Relaxed structures from a DFT study of gaseous SnO; name: tin monoxide

They can include metastable forms and fragments. An ion may have rearranged or come apart. Learned potentials proposed many of the starting structures.

The neutral form of SnO (1 O and 1 Sn atoms, singlet), relaxed in ωB97X-D3(BJ):
2
pbc="F F F"
Sn 0.074 0.775 -0.462
O -0.074 -0.775 0.462

The cation of SnO (1 O and 1 Sn atoms, charge +1, doublet), relaxed in ωB97X-D3(BJ):
2
pbc="F F F"
Sn 0.12 0.831 -0.512
O -0.12 -0.831 0.512

The anion of SnO (1 O and 1 Sn atoms, charge -1, doublet), relaxed in ωB97X-D3(BJ):
2
pbc="F F F"
Sn 0.062 0.802 -0.475
O -0.062 -0.802 0.475
